Relaxed structures: R-3m Ba3P2O8(0001) on Amm2 BaTiO3(100)

3 cells of Ba3P2O8(0001) on 5 of BaTiO3(100), with [1-210] along [010]; the film is strained by +1.7% and −1.9% in the plane and +0.4% along its normal. The learned potential PET-MAD placed the film on the substrate, for up to three pairs of terminations. DFT then relaxed up to 6 Å on each side of the interface, with the rest of the substrate held and the rest of the film rigid, and the same atoms of each slab alone.

The interface (52 Ba, 147 O, 18 P and 25 Ti atoms), relaxed in r2SCAN+rVV10:
242
Lattice="-4.0028 4.0134 0 -12.0613 -8.0268 0 0 0 53.76" pbc="T T F"
O -14.007 -5.962 7.17
O -9.994 -5.962 7.17
Ba -12.046 -4.016 7.218
Ba -8.033 -4.016 7.218
O -9.983 -1.949 7.17
O -5.97 -1.949 7.17
Ba -8.022 -0.002 7.218
Ba -4.009 -0.002 7.218
O -5.959 2.065 7.17
Ba -3.998 4.011 7.218
Ti -10.077 -6.054 9.062
O -11.99 -5.98 9.077
O -14.016 -3.945 9.077
O -10.003 -3.945 9.077
O -5.99 -3.945 9.077
O -11.98 -1.967 9.077
Ti -10.067 -2.04 9.062
O -7.966 -1.967 9.077
Ti -6.053 -2.04 9.062
O -3.953 -1.967 9.077
O -5.979 0.068 9.077
O -1.966 0.068 9.077
Ti -6.043 1.973 9.062
O -3.943 2.046 9.077
Ti -2.029 1.973 9.062
O -14.008 -5.965 11.105
O -9.995 -5.965 11.105
Ba -16.058 -4.01 11.114
Ba -12.045 -4.01 11.114
Ba -8.031 -4.01 11.114
O -9.984 -1.951 11.105
O -5.971 -1.951 11.105
Ba -8.021 0.003 11.114
Ba -4.007 0.003 11.114
O -5.96 2.062 11.105
Ti -10.091 -6.062 13.075
O -11.975 -5.971 13.075
O -14.009 -3.932 13.075
O -9.995 -3.932 13.075
O -5.982 -3.932 13.075
O -11.964 -1.958 13.075
Ti -10.08 -2.048 13.075
O -7.951 -1.958 13.075
Ti -6.067 -2.048 13.075
O -3.937 -1.958 13.075
O -5.971 0.081 13.075
O -1.958 0.081 13.075
Ti -6.056 1.965 13.075
Ti -2.043 1.965 13.075
O -3.927 2.055 13.075
Ba -12.056 -8.021 15.061
O -14.008 -5.965 15.061
O -9.994 -5.965 15.061
Ba -12.045 -4.008 15.061
Ba -8.032 -4.008 15.061
O -9.984 -1.952 15.061
O -5.97 -1.952 15.061
Ba -8.021 0.005 15.061
Ba -4.008 0.005 15.061
O -5.96 2.062 15.061
Ti -10.091 -6.062 17.047
O -11.975 -5.971 17.047
O -14.009 -3.932 17.047
O -9.995 -3.932 17.047
O -5.982 -3.932 17.047
O -11.964 -1.958 17.047
Ti -10.08 -2.048 17.047
O -7.951 -1.958 17.047
Ti -6.067 -2.048 17.047
O -3.937 -1.958 17.047
O -5.971 0.081 17.047
O -1.958 0.081 17.047
Ti -6.056 1.965 17.047
Ti -2.043 1.965 17.047
O -3.927 2.055 17.047
Ba -12.056 -8.021 19.033
O -14.008 -5.965 19.033
O -9.994 -5.965 19.033
Ba -12.045 -4.008 19.033
Ba -8.032 -4.008 19.033
O -9.984 -1.952 19.033
O -5.97 -1.952 19.033
Ba -8.021 0.005 19.033
Ba -4.008 0.005 19.033
O -5.96 2.062 19.033
Ti -10.017 -6.144 20.959
O -13.933 -3.964 20.97
O -9.936 -3.954 21.026
Ti -10.031 -2.109 20.971
O -11.905 -1.981 20.993
Ti -6.108 -1.995 21.048
O -7.993 -1.933 21.001
O -4.004 -1.895 21.028
O -6.041 0.132 21.002
O -1.969 0.092 21.011
Ti -6.153 2.013 21.041
Ti -2.089 1.957 21.049
O -3.927 2.08 21.032
O -11.864 -6.021 21.058
O -5.995 -3.874 21.08
O -9.746 -6.14 23.012
O -14.005 -5.914 22.979
Ba -11.904 -4.224 23.021
O -9.952 -2.066 23.029
O -6.122 -1.788 23.041
Ba -4.169 0.165 23.035
O -6.092 2.121 22.987
Ba -7.873 -4.072 23.053
Ba -0.009 0.003 23.054
Ba -8.117 0.122 23.126
O -1.999 0.141 24.701
Ti -9.762 -6.311 24.835
Ti -9.926 -2.362 24.848
O -11.537 -6.194 25.035
O -13.642 -4.157 25.036
O -9.809 -4.13 25
O -4.158 -1.655 24.956
Ti -2.152 1.969 25.026
Ti -6.378 2.258 24.977
O -6.07 -3.586 25.052
O -8.116 -1.774 25.081
Ti -6.196 -1.831 25.063
O -6.117 0.426 25.108
O -3.895 2.13 25.072
O -11.72 -2.014 25.181
O -2.321 -1.131 26.996
O -1.937 1.413 27.027
O -6.055 -1.598 27.214
Ba -4.706 0.786 27.402
Ba -11.596 -5.296 27.454
Ba -10.432 -0.319 27.516
P -1.681 0.055 27.8
O -13.576 -3.448 28.034
O -8.358 -2.167 28.03
O -7.608 0.252 27.976
O -4.21 3.828 27.983
O -8.964 -5.043 28.183
O -11.175 -2.783 28.243
P -7.202 -1.197 28.248
P -12.615 -2.444 28.677
O -2.478 0.186 29.112
O -6.627 -1.338 29.678
Ba -3.985 -2.105 29.936
Ba -14.703 -4.787 29.973
O -11.786 -5.591 30.116
Ba -9.436 -3.337 30.109
O -5.017 1.371 30.08
O -12.714 -2.512 30.216
O -10.098 -0.364 30.168
P -11.695 -5.643 31.644
P -4.957 1.142 31.592
P -10.215 -0.274 31.688
O -4.548 -0.3 31.985
O -11.32 -7.078 32.108
O -7.635 -3.873 32.143
O -13.098 -5.289 32.221
O -10.656 -4.635 32.192
O -5.193 -3.243 32.212
O -6.369 1.455 32.177
O -3.922 2.12 32.206
O -9.867 -1.668 32.285
Ba -12.529 -2.515 32.705
Ba -7.174 -1.178 32.705
Ba -1.819 0.16 32.705
Ba -14.765 -4.748 34.447
Ba -9.411 -3.41 34.447
Ba -4.056 -2.073 34.447
O -12.672 -6.67 34.958
O -10.244 -6.031 34.996
O -12.031 -4.233 35.001
O -6.676 -2.895 35.001
O -11.32 -1.318 34.958
O -8.892 -0.68 34.996
O -5.965 0.019 34.958
O -3.537 0.658 34.996
O -5.324 2.456 35.001
P -11.654 -5.648 35.515
P -10.302 -0.297 35.515
P -4.947 1.041 35.515
O -11.671 -5.668 37.05
O -10.319 -0.317 37.05
O -4.965 1.021 37.05
O -14.736 -4.726 37.092
O -9.381 -3.388 37.092
Ba -12.529 -2.516 37.071
O -4.026 -2.051 37.092
Ba -7.174 -1.178 37.071
Ba -1.82 0.16 37.071
P -14.754 -4.74 38.627
P -9.4 -3.402 38.627
P -4.045 -2.064 38.627
O -9.023 -4.816 39.145
O -10.81 -3.018 39.144
O -5.455 -1.68 39.144
O -7.671 0.535 39.145
O -2.316 1.873 39.145
O -4.104 3.671 39.144
O -13.738 -3.716 39.181
O -8.383 -2.378 39.181
O -3.028 -1.04 39.181
Ba -11.645 -5.637 39.697
Ba -10.293 -0.286 39.697
Ba -4.939 1.052 39.697
Ba -12.53 -2.519 41.438
Ba -7.175 -1.181 41.438
Ba -1.82 0.157 41.438
O -10.437 -4.44 41.95
O -5.082 -3.102 41.95
O -3.73 2.249 41.95
O -11.147 -7.354 41.992
O -13.363 -5.139 41.987
O -8.008 -3.801 41.987
O -9.795 -2.003 41.992
O -4.441 -0.665 41.992
O -6.656 1.55 41.987
P -14.773 -4.757 42.498
P -9.419 -3.419 42.498
P -4.064 -2.081 42.498
O -14.79 -4.779 44.038
O -9.435 -3.441 44.038
O -4.08 -2.103 44.038
Ba -11.66 -5.647 44.092
O -12.485 -2.481 44.053
O -7.13 -1.144 44.053
Ba -10.309 -0.295 44.092
O -1.776 0.194 44.053
Ba -4.954 1.042 44.092
P -12.524 -2.512 45.596
P -7.169 -1.174 45.596
P -1.814 0.164 45.596
O -9.933 -6.157 46.109
O -12.163 -3.924 46.115
O -6.808 -2.586 46.115
O -8.581 -0.806 46.109
O -3.227 0.532 46.109
O -5.456 2.765 46.115
O -12.865 -6.853 46.177
O -11.513 -1.502 46.177
O -6.159 -0.164 46.177
Ba -14.781 -4.762 46.567
Ba -9.427 -3.424 46.567
Ba -4.072 -2.086 46.567

The strained slab of R-3m Ba3P2O8(0001) alone (27 Ba, 72 O and 18 P atoms), relaxed in r2SCAN+rVV10:
117
Lattice="-4.0028 4.0134 0 -12.0613 -8.0268 0 0 0 32" pbc="T T F"
Ba -11.616 -5.611 6.512
Ba -10.262 -0.262 6.512
Ba -4.909 1.077 6.512
O -8.88 -5.114 6.942
O -13.532 -3.523 6.871
O -11.108 -2.879 6.949
O -8.178 -2.185 6.872
O -5.754 -1.541 6.944
O -2.823 -0.848 6.871
O -0.399 -0.202 6.944
O -7.528 0.237 6.947
O -2.175 1.575 6.947
P -12.523 -2.514 7.46
P -7.167 -1.178 7.46
P -1.813 0.161 7.46
O -11.609 -5.604 9.033
Ba -14.738 -4.722 8.977
Ba -9.379 -3.388 8.977
O -12.567 -2.551 9.002
Ba -4.028 -2.046 8.977
O -7.206 -1.219 9.002
O -10.256 -0.254 9.033
O -1.851 0.119 9.002
O -4.899 1.082 9.033
P -11.625 -5.622 10.575
P -10.272 -0.272 10.575
P -4.918 1.066 10.575
O -11.253 -7.037 11.083
O -13.039 -5.247 11.085
O -10.601 -4.6 11.116
O -7.683 -3.91 11.085
O -5.244 -3.264 11.116
O -9.9 -1.687 11.082
O -4.546 -0.349 11.084
O -6.331 1.441 11.083
O -3.893 2.088 11.116
Ba -12.525 -2.517 11.631
Ba -7.17 -1.179 11.631
Ba -1.815 0.158 11.631
Ba -14.761 -4.75 13.373
Ba -9.406 -3.412 13.373
Ba -4.052 -2.074 13.373
O -12.668 -6.672 13.884
O -10.239 -6.033 13.922
O -12.027 -4.235 13.927
O -6.672 -2.897 13.927
O -11.316 -1.32 13.884
O -8.887 -0.682 13.922
O -5.961 0.018 13.884
O -3.533 0.656 13.922
O -5.32 2.454 13.927
P -11.65 -5.65 14.441
P -10.298 -0.299 14.441
P -4.943 1.039 14.441
O -11.667 -5.67 15.976
O -14.732 -4.728 16.018
O -9.377 -3.39 16.018
Ba -12.525 -2.518 15.997
O -4.022 -2.053 16.018
Ba -7.17 -1.18 15.997
O -10.315 -0.319 15.976
Ba -1.816 0.158 15.997
O -4.96 1.019 15.976
P -14.75 -4.742 17.553
P -9.396 -3.404 17.553
P -4.041 -2.066 17.553
O -9.018 -4.817 18.07
O -13.734 -3.718 18.107
O -10.806 -3.02 18.07
O -8.379 -2.38 18.107
O -5.451 -1.682 18.07
O -3.024 -1.042 18.107
O -7.667 0.534 18.07
O -2.312 1.871 18.07
O -4.099 3.669 18.07
Ba -11.641 -5.639 18.622
Ba -10.289 -0.288 18.622
Ba -4.934 1.05 18.622
Ba -12.525 -2.52 20.364
Ba -7.171 -1.183 20.364
Ba -1.816 0.155 20.364
O -11.143 -7.356 20.918
O -13.359 -5.141 20.913
O -10.432 -4.442 20.876
O -8.004 -3.803 20.913
O -5.078 -3.104 20.876
O -9.791 -2.005 20.918
O -4.436 -0.667 20.918
O -6.652 1.548 20.913
O -3.726 2.247 20.876
P -14.769 -4.759 21.424
P -9.415 -3.421 21.424
P -4.06 -2.083 21.424
Ba -11.656 -5.649 23.018
O -14.785 -4.781 22.964
O -9.431 -3.443 22.964
O -12.481 -2.483 22.979
O -4.076 -2.105 22.964
O -7.126 -1.145 22.979
Ba -10.304 -0.297 23.018
O -1.772 0.192 22.979
Ba -4.95 1.041 23.018
P -12.52 -2.513 24.522
P -7.165 -1.176 24.522
P -1.81 0.162 24.522
O -9.929 -6.159 25.035
O -12.159 -3.926 25.041
O -6.804 -2.588 25.041
O -8.577 -0.808 25.035
O -3.223 0.53 25.035
O -5.452 2.763 25.041
O -12.861 -6.855 25.103
O -11.509 -1.504 25.103
O -6.155 -0.166 25.103
Ba -14.777 -4.763 25.493
Ba -9.423 -3.426 25.493
Ba -4.068 -2.088 25.493

The interface (52 Ba, 147 O, 18 P and 25 Ti atoms), relaxed in r2SCAN+rVV10:
242
Lattice="-4.0028 4.0134 0 -12.0613 -8.0268 0 0 0 53.76" pbc="T T F"
O -11.905 -5.929 7.144
O -13.963 -3.867 7.146
O -9.95 -3.867 7.146
O -5.936 -3.867 7.146
O -11.894 -1.916 7.144
O -7.88 -1.916 7.144
O -3.867 -1.916 7.144
O -5.926 0.146 7.146
O -1.912 0.146 7.146
O -3.857 2.098 7.144
Ti -10.105 -6.077 7.265
Ti -10.095 -2.063 7.265
Ti -6.081 -2.063 7.265
Ti -6.071 1.95 7.265
Ti -2.057 1.95 7.265
Ba -12.053 -8.021 9.062
O -14 -5.959 9.144
O -9.987 -5.959 9.144
Ba -12.043 -4.007 9.062
Ba -8.029 -4.007 9.062
O -9.976 -1.945 9.144
O -5.963 -1.945 9.144
Ba -8.018 0.006 9.062
Ba -4.005 0.006 9.062
O -5.952 2.068 9.144
Ti -10.11 -6.079 11.147
O -11.954 -5.962 11.131
O -13.998 -3.913 11.131
O -9.984 -3.913 11.131
O -5.971 -3.913 11.131
Ti -10.099 -2.066 11.147
Ti -6.086 -2.066 11.147
O -11.943 -1.949 11.131
O -7.929 -1.949 11.131
O -3.916 -1.949 11.131
O -5.96 0.1 11.131
O -1.947 0.1 11.131
Ti -6.075 1.947 11.147
Ti -2.062 1.947 11.147
O -3.906 2.065 11.131
Ba -12.056 -8.021 13.112
O -14.008 -5.965 13.112
O -9.994 -5.965 13.112
Ba -12.045 -4.008 13.112
Ba -8.032 -4.008 13.112
O -9.984 -1.952 13.112
O -5.97 -1.952 13.112
Ba -8.021 0.005 13.112
Ba -4.008 0.005 13.112
O -5.96 2.062 13.112
Ti -10.091 -6.062 15.098
O -11.975 -5.971 15.098
O -14.009 -3.932 15.098
O -9.995 -3.932 15.098
O -5.982 -3.932 15.098
O -11.964 -1.958 15.098
Ti -10.08 -2.048 15.098
O -7.951 -1.958 15.098
Ti -6.067 -2.048 15.098
O -3.937 -1.958 15.098
O -5.971 0.081 15.098
O -1.958 0.081 15.098
Ti -6.056 1.965 15.098
Ti -2.043 1.965 15.098
O -3.927 2.055 15.098
Ba -12.056 -8.021 17.084
O -14.008 -5.965 17.084
O -9.994 -5.965 17.084
Ba -12.045 -4.008 17.084
Ba -8.032 -4.008 17.084
O -9.984 -1.952 17.084
O -5.97 -1.952 17.084
Ba -8.021 0.005 17.084
Ba -4.008 0.005 17.084
O -5.96 2.062 17.084
Ti -10.091 -6.062 19.069
O -11.975 -5.971 19.069
O -14.009 -3.932 19.069
O -9.995 -3.932 19.069
O -5.982 -3.932 19.069
O -11.964 -1.958 19.069
Ti -10.08 -2.048 19.069
O -7.951 -1.958 19.069
Ti -6.067 -2.048 19.069
O -3.937 -1.958 19.069
O -5.971 0.081 19.069
O -1.958 0.081 19.069
Ti -6.056 1.965 19.069
Ti -2.043 1.965 19.069
O -3.927 2.055 19.069
O -9.995 -5.975 21.03
Ba -16.017 -4.048 21.024
Ba -12.02 -4.023 21.029
Ba -8.058 -3.975 21.031
O -9.999 -1.914 21.049
Ba -8.06 0.041 21.04
Ba -4.008 -0.004 21.027
O -5.95 2.052 21.025
O -13.966 -6.001 21.058
O -6.011 -1.94 21.064
O -12.027 -1.909 22.973
O -1.885 -0.011 23.03
O -5.965 0.055 23.003
Ti -1.916 1.856 23.044
Ti -10.006 -6.107 23.09
O -11.939 -6.04 23.062
O -13.936 -3.994 23.091
O -10.044 -3.869 23.082
O -6.081 -3.854 23.114
Ti -10.172 -1.974 23.083
O -3.951 -1.967 23.097
O -8.041 -1.858 23.111
Ti -6.158 -1.915 23.085
Ti -6.068 1.945 23.093
O -3.825 1.975 23.075
O -9.878 -5.973 24.944
Ba -8.168 -3.793 24.946
Ba -3.925 0.003 24.942
O -5.907 2.001 24.936
Ba -3.789 3.8 24.894
O -13.863 -6.153 25.024
Ba -11.992 -4.172 24.975
O -10.203 -1.868 25.009
O -6.064 -1.78 25.03
Ba -8.306 0.151 25.018
Ba -11.65 -1.846 27.59
Ba -6.246 -0.624 27.608
Ba -1.174 1.027 27.646
O -15.091 -4.963 27.93
O -9.611 -3.744 27.905
O -4.174 -2.5 27.885
O -12.659 -4.333 27.967
O -7.181 -3.187 28.037
O -8.881 -1.341 28.039
O -3.61 -0.062 27.978
O -10.433 -6.573 28.132
O -5.782 2.236 28.151
P -8.589 -2.773 28.542
P -3.223 -1.469 28.544
P -14.066 -3.985 28.552
Ba -10.889 -4.868 30.082
O -14.028 -4.154 30.084
O -8.663 -2.834 30.077
O -3.418 -1.466 30.074
Ba -9.418 0.366 30.083
Ba -4.106 1.734 30.094
O -11.67 -1.875 30.151
O -6.397 -0.497 30.163
O -1.066 0.869 30.181
P -11.727 -1.838 31.687
P -6.375 -0.512 31.699
P -1.032 0.843 31.715
O -12.057 -6.163 32.236
O -9.145 -5.462 32.164
O -11.367 -3.242 32.238
O -5.993 -1.926 32.203
O -10.706 -0.808 32.222
O -7.784 -0.138 32.231
O -5.348 0.516 32.224
O -4.652 3.437 32.204
O -2.437 1.215 32.253
Ba -13.984 -4.084 32.747
Ba -8.629 -2.747 32.747
Ba -3.274 -1.409 32.747
Ba -10.865 -4.979 34.489
Ba -5.51 -3.641 34.489
Ba -4.159 1.71 34.489
O -11.698 -7.6 35.038
O -13.485 -5.802 35.043
O -8.131 -4.464 35.043
O -12.775 -2.887 35
O -10.346 -2.249 35.038
O -7.42 -1.55 35
O -4.992 -0.911 35.038
O -2.065 -0.212 35
O -6.779 0.887 35.043
P -11.757 -1.866 35.557
P -6.402 -0.528 35.557
P -1.047 0.81 35.557
O -10.836 -4.957 37.134
Ba -13.984 -4.085 37.112
O -5.481 -3.62 37.134
Ba -8.629 -2.747 37.112
O -11.774 -1.886 37.091
Ba -3.274 -1.409 37.112
O -6.419 -0.548 37.091
O -1.064 0.79 37.091
O -4.129 1.732 37.134
P -10.854 -4.971 38.668
P -5.5 -3.633 38.668
P -4.148 1.718 38.668
O -10.477 -6.385 39.186
O -12.265 -4.587 39.185
O -9.838 -3.947 39.222
O -6.91 -3.249 39.185
O -4.483 -2.609 39.222
O -9.125 -1.033 39.186
O -3.771 0.304 39.186
O -5.558 2.102 39.185
O -3.131 2.742 39.222
Ba -11.748 -1.855 39.738
Ba -6.393 -0.517 39.738
Ba -1.038 0.821 39.738
Ba -13.984 -4.087 41.48
Ba -8.63 -2.75 41.48
Ba -3.275 -1.412 41.48
O -11.891 -6.009 41.991
O -9.463 -5.37 42.029
O -11.25 -3.572 42.034
O -5.895 -2.234 42.034
O -10.539 -0.658 41.991
O -8.111 -0.019 42.029
O -5.185 0.68 41.991
O -2.756 1.319 42.029
O -4.543 3.117 42.034
P -10.873 -4.988 42.539
P -5.519 -3.65 42.539
P -4.167 1.701 42.539
O -10.889 -5.01 44.08
O -13.94 -4.05 44.095
O -5.535 -3.672 44.08
O -8.585 -2.712 44.095
Ba -11.763 -1.864 44.134
O -3.23 -1.375 44.095
Ba -6.409 -0.527 44.134
Ba -1.054 0.811 44.134
O -4.183 1.679 44.08
P -13.978 -4.08 45.637
P -8.624 -2.743 45.637
P -3.269 -1.405 45.637
O -13.617 -5.493 46.157
O -8.263 -4.155 46.157
O -15.391 -3.713 46.15
O -12.968 -3.071 46.219
O -10.036 -2.375 46.15
O -7.613 -1.733 46.219
O -4.681 -1.037 46.15
O -2.259 -0.395 46.219
O -6.911 1.196 46.157
Ba -10.881 -4.993 46.609
Ba -5.527 -3.655 46.609
Ba -4.175 1.696 46.609
